Relaxed structures from a DFT study of an adlayer of atomic I on Si/Ti-terminated Ti5Si3(0001)

They can include metastable forms and reference structures, such as a clean host or a free molecule. Learned potentials proposed many of the starting structures, and made any amorphous part.

A slab (I8Si36Ti54, net moment 1.2 μB), relaxed in rev-vdW-DF2 with the first 48 atoms held:
98
Lattice="12.894 0 0 -6.447 11.1665 0 0 0 25" pbc="T T F"
Si 6.447 0.807 6
Si 2.525 1.458 6
Si 10.369 1.458 6
Ti 0 1.858 6
Ti 4.838 2.793 6
Ti 8.056 2.793 6
Si 0 4.529 6
Si 3.922 5.18 6
Si 8.972 5.18 6
Ti 6.447 5.58 6
Ti -1.609 6.515 6
Ti 1.609 6.515 6
Si 6.447 8.251 6
Si -2.525 8.902 6
Si 2.525 8.902 6
Ti 0 9.303 6
Ti -4.838 10.237 6
Ti 4.838 10.237 6
Ti 4.298 0 7.276
Ti 8.596 0 7.276
Ti -2.149 3.722 7.276
Ti 2.149 3.722 7.276
Ti -4.298 7.444 7.276
Ti 4.298 7.444 7.276
Ti 1.609 0.929 8.552
Ti 11.285 0.929 8.552
Ti 6.447 1.864 8.552
Si 3.922 2.264 8.552
Si 8.972 2.264 8.552
Si 0 2.915 8.552
Ti 4.838 4.651 8.552
Ti 8.056 4.651 8.552
Ti 0 5.586 8.552
Si -2.525 5.987 8.552
Si 2.525 5.987 8.552
Si 6.447 6.637 8.552
Ti -1.609 8.373 8.552
Ti 1.609 8.373 8.552
Ti 6.447 9.308 8.552
Si -3.922 9.709 8.552
Si 3.922 9.709 8.552
Si 0 10.36 8.552
Ti 4.298 0 9.829
Ti 8.596 0 9.829
Ti -2.149 3.722 9.829
Ti 2.149 3.722 9.829
Ti -4.298 7.444 9.829
Ti 4.298 7.444 9.829
Ti 0 1.816 11.039
Ti 4.877 2.816 11.047
Ti 8.016 2.816 11.047
Ti 6.447 5.533 10.992
Ti 0 9.27 11.04
Ti -4.864 10.246 11.04
Ti 4.863 10.246 11.039
Si 3.889 5.192 11.096
Si 9.004 5.192 11.098
Ti -1.587 6.518 11.079
Ti 1.586 6.518 11.08
Si 6.447 0.772 11.197
Si 2.557 1.469 11.155
Si 10.337 1.469 11.155
Si 0 4.472 11.189
Si 6.447 8.198 11.188
Si -2.553 8.92 11.159
Si 2.552 8.919 11.159
Ti 2.18 3.715 12.503
Ti 10.714 3.714 12.503
Ti -4.261 7.425 12.486
Ti 4.26 7.423 12.486
Ti -2.144 11.159 12.495
Ti 2.144 11.159 12.495
Si 6.447 6.66 13.418
Si 0 2.868 13.532
Ti 4.818 4.66 13.499
Ti 8.077 4.661 13.503
Si 3.967 2.273 13.582
Si 8.926 2.273 13.582
Si -2.518 5.965 13.626
Si 2.518 5.965 13.628
Si -3.952 9.719 13.552
Si 3.953 9.718 13.551
Si 0 10.306 13.57
Ti 1.705 0.971 13.721
Ti 11.19 0.97 13.72
Ti -1.705 8.405 13.731
Ti 1.705 8.405 13.732
Ti 6.447 9.21 13.72
Ti 0 5.444 13.777
Ti 6.447 1.779 13.893
I 6.444 4.374 15.725
I 2.05 1.143 16.29
I 10.845 1.143 16.29
I -0.001 5.013 16.34
I -2.071 8.607 16.296
I 2.073 8.608 16.296
I 6.447 8.703 16.277
I 6.446 0.847 16.372

A slab (I8Si36Ti54, net moment 1.2 μB), relaxed in rev-vdW-DF2 with the first 48 atoms held:
98
Lattice="12.894 0 0 -6.447 11.1665 0 0 0 25" pbc="T T F"
Si 6.447 0.807 6
Si 2.525 1.458 6
Si 10.369 1.458 6
Ti 0 1.858 6
Ti 4.838 2.793 6
Ti 8.056 2.793 6
Si 0 4.529 6
Si 3.922 5.18 6
Si 8.972 5.18 6
Ti 6.447 5.58 6
Ti -1.609 6.515 6
Ti 1.609 6.515 6
Si 6.447 8.251 6
Si -2.525 8.902 6
Si 2.525 8.902 6
Ti 0 9.303 6
Ti -4.838 10.237 6
Ti 4.838 10.237 6
Ti 4.298 0 7.276
Ti 8.596 0 7.276
Ti -2.149 3.722 7.276
Ti 2.149 3.722 7.276
Ti -4.298 7.444 7.276
Ti 4.298 7.444 7.276
Ti 1.609 0.929 8.552
Ti 11.285 0.929 8.552
Ti 6.447 1.864 8.552
Si 3.922 2.264 8.552
Si 8.972 2.264 8.552
Si 0 2.915 8.552
Ti 4.838 4.651 8.552
Ti 8.056 4.651 8.552
Ti 0 5.586 8.552
Si -2.525 5.987 8.552
Si 2.525 5.987 8.552
Si 6.447 6.637 8.552
Ti -1.609 8.373 8.552
Ti 1.609 8.373 8.552
Ti 6.447 9.308 8.552
Si -3.922 9.709 8.552
Si 3.922 9.709 8.552
Si 0 10.36 8.552
Ti 4.298 0 9.829
Ti 8.596 0 9.829
Ti -2.149 3.722 9.829
Ti 2.149 3.722 9.829
Ti -4.298 7.444 9.829
Ti 4.298 7.444 9.829
Si 10.354 1.464 11.048
Ti 0.014 1.808 11.002
Ti 4.906 2.796 11.03
Ti 6.465 5.528 10.988
Ti 0.011 9.239 11.01
Ti 4.889 10.245 11.009
Ti 8.03 2.802 11.094
Si 3.915 5.17 11.058
Si 9.018 5.19 11.123
Ti -1.575 6.513 11.058
Ti 1.586 6.512 11.121
Si -2.549 8.911 11.06
Ti -4.87 10.248 11.116
Si 2.567 1.466 11.195
Si 6.45 8.186 11.247
Si 2.569 8.9 11.199
Si 6.465 0.737 11.254
Si 0.012 4.464 11.251
Ti 10.717 3.65 12.501
Ti 2.249 3.736 12.507
Ti 4.256 7.33 12.502
Ti -4.235 7.453 12.497
Ti -2.167 11.101 12.507
Ti 2.245 11.165 12.492
Ti 11.308 0.901 13.397
Si 0.042 2.907 13.44
Si 6.472 6.618 13.404
Ti -1.624 8.347 13.43
Si 0.046 10.341 13.423
Ti 4.852 4.619 13.462
Ti 8.07 4.594 13.509
Si 3.977 9.645 13.489
Si 3.981 2.223 13.591
Si -2.551 5.924 13.554
Si 9.003 2.224 13.674
Si 2.494 5.945 13.711
Si -3.919 9.691 13.67
Ti 1.683 0.938 13.819
Ti 1.716 8.377 13.838
Ti -0.025 5.474 13.926
Ti 6.509 1.719 13.961
Ti 6.512 9.147 13.977
I 12.466 0.222 15.714
I 6.408 4.18 15.704
I -0.368 7.829 15.73
I 2.854 1.542 16.241
I 3.126 8.642 16.225
I 6.826 0.617 16.394
I -0.121 4.316 16.366
I 7.282 8.019 16.356

A slab (I8Si36Ti54, net moment 1.2 μB), relaxed in rev-vdW-DF2 with the first 48 atoms held:
98
Lattice="12.894 0 0 -6.447 11.1665 0 0 0 25" pbc="T T F"
Si 6.447 0.807 6
Si 2.525 1.458 6
Si 10.369 1.458 6
Ti 0 1.858 6
Ti 4.838 2.793 6
Ti 8.056 2.793 6
Si 0 4.529 6
Si 3.922 5.18 6
Si 8.972 5.18 6
Ti 6.447 5.58 6
Ti -1.609 6.515 6
Ti 1.609 6.515 6
Si 6.447 8.251 6
Si -2.525 8.902 6
Si 2.525 8.902 6
Ti 0 9.303 6
Ti -4.838 10.237 6
Ti 4.838 10.237 6
Ti 4.298 0 7.276
Ti 8.596 0 7.276
Ti -2.149 3.722 7.276
Ti 2.149 3.722 7.276
Ti -4.298 7.444 7.276
Ti 4.298 7.444 7.276
Ti 1.609 0.929 8.552
Ti 11.285 0.929 8.552
Ti 6.447 1.864 8.552
Si 3.922 2.264 8.552
Si 8.972 2.264 8.552
Si 0 2.915 8.552
Ti 4.838 4.651 8.552
Ti 8.056 4.651 8.552
Ti 0 5.586 8.552
Si -2.525 5.987 8.552
Si 2.525 5.987 8.552
Si 6.447 6.637 8.552
Ti -1.609 8.373 8.552
Ti 1.609 8.373 8.552
Ti 6.447 9.308 8.552
Si -3.922 9.709 8.552
Si 3.922 9.709 8.552
Si 0 10.36 8.552
Ti 4.298 0 9.829
Ti 8.596 0 9.829
Ti -2.149 3.722 9.829
Ti 2.149 3.722 9.829
Ti -4.298 7.444 9.829
Ti 4.298 7.444 9.829
Ti 0.009 1.813 11.034
Ti 4.873 2.806 11.024
Ti 6.445 5.529 11.008
Ti -1.561 6.525 11.035
Ti 0.01 9.254 10.986
Si 10.35 1.47 11.143
Ti 8.018 2.804 11.078
Si 3.888 5.195 11.067
Ti 1.573 6.532 11.082
Si -2.542 8.902 11.073
Si 2.564 8.918 11.103
Ti -4.848 10.232 11.081
Ti 4.87 10.235 11.079
Si 6.45 0.753 11.232
Si 2.565 1.467 11.175
Si 0.001 4.475 11.228
Si 8.999 5.18 11.176
Si 6.46 8.185 11.21
Ti 2.177 3.723 12.491
Ti 10.727 3.695 12.514
Ti -4.207 7.425 12.501
Ti 4.268 7.422 12.498
Ti -2.176 11.094 12.489
Ti 2.203 11.164 12.496
Ti 4.814 4.649 13.425
Si 6.469 6.629 13.436
Si 0.021 10.36 13.414
Si 3.936 2.226 13.478
Si 0.017 2.858 13.535
Ti -1.592 8.348 13.456
Ti 1.64 8.355 13.503
Si 8.915 2.279 13.619
Si -2.464 5.961 13.637
Si 2.544 5.967 13.637
Si -3.918 9.661 13.648
Si 3.929 9.684 13.619
Ti 1.703 0.925 13.728
Ti 11.201 0.96 13.719
Ti 8.111 4.688 13.83
Ti 6.45 9.171 13.778
Ti 6.449 1.748 13.909
Ti 0.057 5.464 13.94
I 5.973 4.001 15.73
I -0.013 7.976 15.691
I 6.74 0.584 16.343
I 2.142 1.08 16.293
I 10.936 1.175 16.292
I 9.225 5.336 16.26
I 6.425 8.694 16.342
I 0.302 4.493 16.409

A slab (I8Si36Ti54, net moment 1.2 μB), relaxed in rev-vdW-DF2 with the first 48 atoms held:
98
Lattice="12.894 0 0 -6.447 11.1665 0 0 0 25" pbc="T T F"
Si 6.447 0.807 6
Si 2.525 1.458 6
Si 10.369 1.458 6
Ti 0 1.858 6
Ti 4.838 2.793 6
Ti 8.056 2.793 6
Si 0 4.529 6
Si 3.922 5.18 6
Si 8.972 5.18 6
Ti 6.447 5.58 6
Ti -1.609 6.515 6
Ti 1.609 6.515 6
Si 6.447 8.251 6
Si -2.525 8.902 6
Si 2.525 8.902 6
Ti 0 9.303 6
Ti -4.838 10.237 6
Ti 4.838 10.237 6
Ti 4.298 0 7.276
Ti 8.596 0 7.276
Ti -2.149 3.722 7.276
Ti 2.149 3.722 7.276
Ti -4.298 7.444 7.276
Ti 4.298 7.444 7.276
Ti 1.609 0.929 8.552
Ti 11.285 0.929 8.552
Ti 6.447 1.864 8.552
Si 3.922 2.264 8.552
Si 8.972 2.264 8.552
Si 0 2.915 8.552
Ti 4.838 4.651 8.552
Ti 8.056 4.651 8.552
Ti 0 5.586 8.552
Si -2.525 5.987 8.552
Si 2.525 5.987 8.552
Si 6.447 6.637 8.552
Ti -1.609 8.373 8.552
Ti 1.609 8.373 8.552
Ti 6.447 9.308 8.552
Si -3.922 9.709 8.552
Si 3.922 9.709 8.552
Si 0 10.36 8.552
Ti 4.298 0 9.829
Ti 8.596 0 9.829
Ti -2.149 3.722 9.829
Ti 2.149 3.722 9.829
Ti -4.298 7.444 9.829
Ti 4.298 7.444 9.829
Ti 0.007 1.801 11.006
Ti 6.43 5.523 10.997
Ti -1.564 6.524 11.044
Ti 0.001 9.251 10.985
Si 2.562 1.465 11.076
Ti 4.862 2.8 11.059
Ti 8.008 2.792 11.062
Si 3.875 5.196 11.085
Si 8.979 5.167 11.133
Ti 1.559 6.526 11.081
Si -2.551 8.898 11.087
Si 2.554 8.915 11.094
Ti -4.856 10.23 11.068
Ti 4.882 10.238 11.112
Si 6.447 0.747 11.245
Si 10.345 1.463 11.182
Si -0.016 4.466 11.252
Si 6.461 8.178 11.257
Ti 2.167 3.691 12.49
Ti 10.665 3.707 12.514
Ti -4.197 7.364 12.505
Ti 4.252 7.441 12.504
Ti -2.195 11.111 12.488
Ti 2.204 11.137 12.511
Ti 1.624 0.886 13.419
Si -0.028 2.876 13.438
Ti 4.812 4.611 13.438
Si 6.451 6.62 13.411
Ti -1.563 8.322 13.443
Si 0.009 10.352 13.421
Ti 1.626 8.347 13.505
Si 3.876 2.207 13.557
Si 8.89 2.252 13.629
Si 2.552 5.95 13.608
Si -3.885 9.616 13.581
Si -2.458 5.95 13.713
Si 3.946 9.687 13.67
Ti 8.11 4.68 13.772
Ti 11.208 0.938 13.883
Ti 6.38 1.738 13.911
Ti 6.443 9.157 13.938
Ti 0.075 5.421 13.968
I 0.492 0.231 15.732
I 6.1 4.022 15.713
I 0.016 7.851 15.696
I 9.346 5.407 16.212
I 6.109 0.505 16.334
I 10.104 1.401 16.326
I 0.489 4.283 16.384
I 6.015 7.995 16.365

A slab (I9Si36Ti54, net moment 1.2 μB), relaxed in rev-vdW-DF2 with the first 48 atoms held:
99
Lattice="12.894 0 0 -6.447 11.1665 0 0 0 25" pbc="T T F"
Si 6.447 0.807 6
Si 2.525 1.458 6
Si 10.369 1.458 6
Ti 0 1.858 6
Ti 4.838 2.793 6
Ti 8.056 2.793 6
Si 0 4.529 6
Si 3.922 5.18 6
Si 8.972 5.18 6
Ti 6.447 5.58 6
Ti -1.609 6.515 6
Ti 1.609 6.515 6
Si 6.447 8.251 6
Si -2.525 8.902 6
Si 2.525 8.902 6
Ti 0 9.303 6
Ti -4.838 10.237 6
Ti 4.838 10.237 6
Ti 4.298 0 7.276
Ti 8.596 0 7.276
Ti -2.149 3.722 7.276
Ti 2.149 3.722 7.276
Ti -4.298 7.444 7.276
Ti 4.298 7.444 7.276
Ti 1.609 0.929 8.552
Ti 11.285 0.929 8.552
Ti 6.447 1.864 8.552
Si 3.922 2.264 8.552
Si 8.972 2.264 8.552
Si 0 2.915 8.552
Ti 4.838 4.651 8.552
Ti 8.056 4.651 8.552
Ti 0 5.586 8.552
Si -2.525 5.987 8.552
Si 2.525 5.987 8.552
Si 6.447 6.637 8.552
Ti -1.609 8.373 8.552
Ti 1.609 8.373 8.552
Ti 6.447 9.308 8.552
Si -3.922 9.709 8.552
Si 3.922 9.709 8.552
Si 0 10.36 8.552
Ti 4.298 0 9.829
Ti 8.596 0 9.829
Ti -2.149 3.722 9.829
Ti 2.149 3.722 9.829
Ti -4.298 7.444 9.829
Ti 4.298 7.444 9.829
Ti 0 1.827 11.041
Ti 4.865 2.809 11.041
Ti 8.028 2.809 11.042
Ti 6.447 5.549 11.041
Ti -1.582 6.531 11.041
Ti 1.581 6.531 11.042
Ti 0 9.271 11.041
Ti -4.866 10.254 11.042
Ti 4.865 10.253 11.041
Si 6.447 0.77 11.16
Si 2.557 1.477 11.161
Si 10.336 1.477 11.16
Si 0 4.492 11.161
Si 3.889 5.199 11.16
Si 9.004 5.199 11.161
Si 6.447 8.214 11.161
Si -2.558 8.921 11.16
Si 2.557 8.921 11.161
Ti 4.298 0.001 12.488
Ti 8.595 0.001 12.488
Ti -2.15 3.723 12.488
Ti 2.148 3.723 12.488
Ti -4.299 7.445 12.488
Ti 4.298 7.445 12.488
Si 3.957 2.286 13.561
Si 8.935 2.286 13.561
Si 0 2.875 13.561
Si -2.49 6.008 13.56
Si 2.488 6.008 13.561
Si 6.446 6.597 13.562
Si -3.958 9.73 13.561
Si 3.958 9.73 13.561
Si -0.001 10.319 13.562
Ti 1.706 0.986 13.732
Ti 11.188 0.985 13.73
Ti 6.447 1.753 13.734
Ti 4.741 4.707 13.73
Ti 8.152 4.708 13.732
Ti 0 5.475 13.734
Ti -1.706 8.43 13.73
Ti 1.706 8.43 13.732
Ti 6.447 9.197 13.734
I 2.068 1.195 16.29
I 10.826 1.194 16.288
I 6.447 1.331 16.292
I 4.379 4.915 16.288
I 8.514 4.916 16.29
I -0.001 5.055 16.292
I -2.067 8.638 16.288
I 2.068 8.639 16.29
I 6.447 8.777 16.292

A slab (I9Si36Ti54, net moment 1.2 μB), relaxed in rev-vdW-DF2 with the first 48 atoms held:
99
Lattice="12.894 0 0 -6.447 11.1665 0 0 0 25" pbc="T T F"
Si 6.447 0.807 6
Si 2.525 1.458 6
Si 10.369 1.458 6
Ti 0 1.858 6
Ti 4.838 2.793 6
Ti 8.056 2.793 6
Si 0 4.529 6
Si 3.922 5.18 6
Si 8.972 5.18 6
Ti 6.447 5.58 6
Ti -1.609 6.515 6
Ti 1.609 6.515 6
Si 6.447 8.251 6
Si -2.525 8.902 6
Si 2.525 8.902 6
Ti 0 9.303 6
Ti -4.838 10.237 6
Ti 4.838 10.237 6
Ti 4.298 0 7.276
Ti 8.596 0 7.276
Ti -2.149 3.722 7.276
Ti 2.149 3.722 7.276
Ti -4.298 7.444 7.276
Ti 4.298 7.444 7.276
Ti 1.609 0.929 8.552
Ti 11.285 0.929 8.552
Ti 6.447 1.864 8.552
Si 3.922 2.264 8.552
Si 8.972 2.264 8.552
Si 0 2.915 8.552
Ti 4.838 4.651 8.552
Ti 8.056 4.651 8.552
Ti 0 5.586 8.552
Si -2.525 5.987 8.552
Si 2.525 5.987 8.552
Si 6.447 6.637 8.552
Ti -1.609 8.373 8.552
Ti 1.609 8.373 8.552
Ti 6.447 9.308 8.552
Si -3.922 9.709 8.552
Si 3.922 9.709 8.552
Si 0 10.36 8.552
Ti 4.298 0 9.829
Ti 8.596 0 9.829
Ti -2.149 3.722 9.829
Ti 2.149 3.722 9.829
Ti -4.298 7.444 9.829
Ti 4.298 7.444 9.829
Ti 4.888 2.818 11.007
Ti 6.458 5.538 11.05
Ti -1.569 6.531 11.001
Ti 0.016 9.258 11.002
Ti 4.903 10.242 11
Si 10.387 1.462 11.105
Ti 0.035 1.807 11.054
Ti 8.036 2.816 11.086
Si 3.893 5.199 11.059
Ti 1.577 6.548 11.124
Si 6.46 8.192 11.091
Si -2.546 8.92 11.051
Ti -4.848 10.248 11.066
Si 6.471 0.777 11.2
Si 2.585 1.48 11.239
Si 0 4.484 11.22
Si 9.023 5.188 11.238
Si 2.58 8.952 11.255
Ti 8.673 0.152 12.511
Ti 10.735 3.611 12.514
Ti 2.173 3.777 12.504
Ti 4.301 7.4 12.492
Ti -4.252 7.47 12.483
Ti -2.096 11.118 12.482
Si 3.927 2.251 13.446
Ti 4.841 4.675 13.431
Ti -1.561 8.36 13.368
Ti 6.51 9.284 13.431
Si 3.953 9.72 13.415
Si -2.482 5.944 13.456
Si 6.465 6.7 13.529
Si 0.087 10.367 13.469
Si 0.046 2.857 13.586
Si -3.831 9.674 13.584
Si 2.533 5.997 13.687
Ti 11.264 0.959 13.822
Ti 6.438 1.792 13.831
Si 8.927 2.342 13.79
Ti 1.723 0.925 13.877
Ti 8.123 4.782 13.928
Ti 0.036 5.51 13.902
Ti 1.783 8.417 13.956
I 5.977 3.946 15.732
I -0.433 7.846 15.701
I 6.405 10.608 15.725
I 6.615 0.476 16.242
I 2.726 1.566 16.313
I 10.286 1.764 16.264
I 9.059 5.671 16.331
I 0.212 4.489 16.377
I 3.064 8.472 16.366

A slab (I9Si36Ti54, net moment 1.2 μB), relaxed in rev-vdW-DF2 with the first 48 atoms held:
99
Lattice="12.894 0 0 -6.447 11.1665 0 0 0 25" pbc="T T F"
Si 6.447 0.807 6
Si 2.525 1.458 6
Si 10.369 1.458 6
Ti 0 1.858 6
Ti 4.838 2.793 6
Ti 8.056 2.793 6
Si 0 4.529 6
Si 3.922 5.18 6
Si 8.972 5.18 6
Ti 6.447 5.58 6
Ti -1.609 6.515 6
Ti 1.609 6.515 6
Si 6.447 8.251 6
Si -2.525 8.902 6
Si 2.525 8.902 6
Ti 0 9.303 6
Ti -4.838 10.237 6
Ti 4.838 10.237 6
Ti 4.298 0 7.276
Ti 8.596 0 7.276
Ti -2.149 3.722 7.276
Ti 2.149 3.722 7.276
Ti -4.298 7.444 7.276
Ti 4.298 7.444 7.276
Ti 1.609 0.929 8.552
Ti 11.285 0.929 8.552
Ti 6.447 1.864 8.552
Si 3.922 2.264 8.552
Si 8.972 2.264 8.552
Si 0 2.915 8.552
Ti 4.838 4.651 8.552
Ti 8.056 4.651 8.552
Ti 0 5.586 8.552
Si -2.525 5.987 8.552
Si 2.525 5.987 8.552
Si 6.447 6.637 8.552
Ti -1.609 8.373 8.552
Ti 1.609 8.373 8.552
Ti 6.447 9.308 8.552
Si -3.922 9.709 8.552
Si 3.922 9.709 8.552
Si 0 10.36 8.552
Ti 4.298 0 9.829
Ti 8.596 0 9.829
Ti -2.149 3.722 9.829
Ti 2.149 3.722 9.829
Ti -4.298 7.444 9.829
Ti 4.298 7.444 9.829
Ti 0.012 1.817 11.039
Ti 4.874 2.813 11.017
Ti 6.448 5.539 11.017
Ti -1.578 6.521 11.036
Ti 0.01 9.273 11.036
Ti -4.854 10.247 11.046
Ti 4.879 10.248 11.038
Si 10.349 1.469 11.137
Ti 8.021 2.813 11.078
Si 3.885 5.201 11.064
Ti 1.587 6.528 11.075
Si -2.541 8.911 11.137
Si 6.454 0.77 11.198
Si 2.573 1.47 11.182
Si -0.003 4.48 11.173
Si 9.007 5.192 11.198
Si 6.461 8.203 11.182
Si 2.565 8.929 11.173
Ti 8.613 0.032 12.502
Ti 2.163 3.733 12.48
Ti 10.726 3.691 12.502
Ti -4.243 7.449 12.491
Ti 4.296 7.427 12.48
Ti -2.125 11.117 12.492
Ti 4.803 4.672 13.423
Si 3.934 2.241 13.464
Si 0.008 2.872 13.545
Si 6.474 6.639 13.465
Si 3.964 9.723 13.545
Si 8.906 2.302 13.644
Si -2.464 5.984 13.57
Si 2.548 5.973 13.615
Si -3.943 9.721 13.584
Si 0.032 10.308 13.569
Ti 1.705 0.969 13.737
Ti 11.197 0.98 13.714
Ti 0.037 5.462 13.735
Ti -1.663 8.404 13.699
Ti 1.735 8.403 13.735
Ti 6.46 9.206 13.737
Ti 6.441 1.779 13.915
Ti 8.126 4.699 13.914
I 5.829 4.078 15.76
I 10.904 1.149 16.283
I 2.118 1.193 16.295
I 0.144 5.017 16.293
I 2.174 8.533 16.293
I -1.987 8.591 16.264
I 6.473 8.736 16.295
I 6.684 0.726 16.36
I 9.158 5.017 16.36

A slab (I9Si36Ti54, net moment 1.2 μB), relaxed in rev-vdW-DF2 with the first 48 atoms held:
99
Lattice="12.894 0 0 -6.447 11.1665 0 0 0 25" pbc="T T F"
Si 6.447 0.807 6
Si 2.525 1.458 6
Si 10.369 1.458 6
Ti 0 1.858 6
Ti 4.838 2.793 6
Ti 8.056 2.793 6
Si 0 4.529 6
Si 3.922 5.18 6
Si 8.972 5.18 6
Ti 6.447 5.58 6
Ti -1.609 6.515 6
Ti 1.609 6.515 6
Si 6.447 8.251 6
Si -2.525 8.902 6
Si 2.525 8.902 6
Ti 0 9.303 6
Ti -4.838 10.237 6
Ti 4.838 10.237 6
Ti 4.298 0 7.276
Ti 8.596 0 7.276
Ti -2.149 3.722 7.276
Ti 2.149 3.722 7.276
Ti -4.298 7.444 7.276
Ti 4.298 7.444 7.276
Ti 1.609 0.929 8.552
Ti 11.285 0.929 8.552
Ti 6.447 1.864 8.552
Si 3.922 2.264 8.552
Si 8.972 2.264 8.552
Si 0 2.915 8.552
Ti 4.838 4.651 8.552
Ti 8.056 4.651 8.552
Ti 0 5.586 8.552
Si -2.525 5.987 8.552
Si 2.525 5.987 8.552
Si 6.447 6.637 8.552
Ti -1.609 8.373 8.552
Ti 1.609 8.373 8.552
Ti 6.447 9.308 8.552
Si -3.922 9.709 8.552
Si 3.922 9.709 8.552
Si 0 10.36 8.552
Ti 4.298 0 9.829
Ti 8.596 0 9.829
Ti -2.149 3.722 9.829
Ti 2.149 3.722 9.829
Ti -4.298 7.444 9.829
Ti 4.298 7.444 9.829
Si 2.533 1.463 11.037
Ti -0.025 1.806 11.006
Ti 7.997 2.799 11.007
Si 8.98 5.185 11.037
Ti 6.422 5.528 11.007
Ti 1.55 6.521 11.007
Si 2.533 8.907 11.037
Ti -0.025 9.25 11.007
Ti -4.896 10.243 11.007
Ti 4.859 2.806 11.118
Ti -1.588 6.528 11.118
Ti 4.859 10.25 11.118
Si 6.427 0.748 11.235
Si 10.308 1.47 11.235
Si -0.02 4.47 11.235
Si 3.861 5.193 11.235
Si 6.427 8.193 11.235
Si -2.586 8.915 11.234
Ti 4.206 0.05 12.496
Ti 2.147 3.617 12.497
Ti 10.653 3.773 12.496
Ti 8.594 7.34 12.497
Ti 4.206 7.496 12.496
Ti 2.146 11.062 12.497
Ti 1.59 0.918 13.403
Ti 8.037 4.641 13.403
Ti 1.59 8.363 13.402
Si 8.925 2.215 13.452
Si -0.067 2.899 13.451
Si 2.478 5.937 13.452
Si 6.38 6.622 13.451
Si -3.969 9.659 13.453
Si -0.067 10.343 13.452
Si 3.915 2.259 13.705
Si -2.533 5.982 13.705
Si 3.913 9.705 13.705
Ti 11.167 0.942 13.918
Ti 6.4 1.753 13.919
Ti 4.721 4.663 13.915
Ti -0.047 5.476 13.917
Ti -1.727 8.385 13.916
Ti 6.399 9.198 13.916
I 0.491 0.282 15.732
I 6.938 4.005 15.732
I 0.491 7.727 15.732
I 5.967 0.601 16.338
I 9.954 1.152 16.336
I -0.48 4.324 16.337
I 3.505 4.866 16.334
I 5.961 8.048 16.334
I -2.942 8.589 16.334

A slab (I10Si36Ti54, net moment 1.2 μB), relaxed in rev-vdW-DF2 with the first 48 atoms held:
100
Lattice="12.894 0 0 -6.447 11.1665 0 0 0 25" pbc="T T F"
Si 6.447 0.807 6
Si 2.525 1.458 6
Si 10.369 1.458 6
Ti 0 1.858 6
Ti 4.838 2.793 6
Ti 8.056 2.793 6
Si 0 4.529 6
Si 3.922 5.18 6
Si 8.972 5.18 6
Ti 6.447 5.58 6
Ti -1.609 6.515 6
Ti 1.609 6.515 6
Si 6.447 8.251 6
Si -2.525 8.902 6
Si 2.525 8.902 6
Ti 0 9.303 6
Ti -4.838 10.237 6
Ti 4.838 10.237 6
Ti 4.298 0 7.276
Ti 8.596 0 7.276
Ti -2.149 3.722 7.276
Ti 2.149 3.722 7.276
Ti -4.298 7.444 7.276
Ti 4.298 7.444 7.276
Ti 1.609 0.929 8.552
Ti 11.285 0.929 8.552
Ti 6.447 1.864 8.552
Si 3.922 2.264 8.552
Si 8.972 2.264 8.552
Si 0 2.915 8.552
Ti 4.838 4.651 8.552
Ti 8.056 4.651 8.552
Ti 0 5.586 8.552
Si -2.525 5.987 8.552
Si 2.525 5.987 8.552
Si 6.447 6.637 8.552
Ti -1.609 8.373 8.552
Ti 1.609 8.373 8.552
Ti 6.447 9.308 8.552
Si -3.922 9.709 8.552
Si 3.922 9.709 8.552
Si 0 10.36 8.552
Ti 4.298 0 9.829
Ti 8.596 0 9.829
Ti -2.149 3.722 9.829
Ti 2.149 3.722 9.829
Ti -4.298 7.444 9.829
Ti 4.298 7.444 9.829
Ti 0.005 1.825 11.047
Ti 4.867 2.823 11.014
Ti 6.432 5.544 11.048
Ti -1.562 6.518 11.012
Ti 1.536 6.53 10.985
Ti -4.848 10.259 11.034
Ti 4.876 10.251 11.036
Si 10.334 1.468 11.143
Ti 8.022 2.821 11.068
Si 0 4.469 11.116
Si 3.874 5.202 11.123
Si 6.478 8.223 11.143
Si -2.532 8.899 11.139
Ti 0.01 9.285 11.066
Si 6.442 0.786 11.192
Si 2.571 1.48 11.171
Si 9.005 5.207 11.2
Si 2.555 8.93 11.204
Ti 8.582 0.021 12.503
Ti 10.742 3.704 12.485
Ti -4.267 7.486 12.502
Ti 4.381 7.495 12.454
Ti -2.154 11.088 12.476
Ti 2.142 3.72 12.551
Si 2.552 6.172 13.347
Si 3.944 2.194 13.438
Si -2.478 6.001 13.463
Si 6.479 6.626 13.494
Si 8.922 2.292 13.596
Si -0.036 2.869 13.551
Ti 4.732 4.676 13.556
Ti 0.066 5.47 13.559
Si 3.941 9.74 13.557
Si -0.006 10.357 13.619
Ti 1.647 0.949 13.658
Ti 11.179 0.976 13.705
Ti 6.434 9.228 13.694
Si -3.972 9.737 13.654
Ti 8.208 4.707 13.848
Ti -1.688 8.444 13.818
Ti 6.434 1.855 13.876
Ti 1.664 8.471 13.891
I 2.522 4.594 15.481
I 6.216 4.178 15.731
I -0.133 7.073 15.665
I 6.501 0.784 16.348
I 1.907 1.163 16.252
I 10.857 1.157 16.275
I 9.576 4.933 16.268
I 6.401 8.706 16.259
I -2.718 9.127 16.282
I 2.652 8.914 16.362
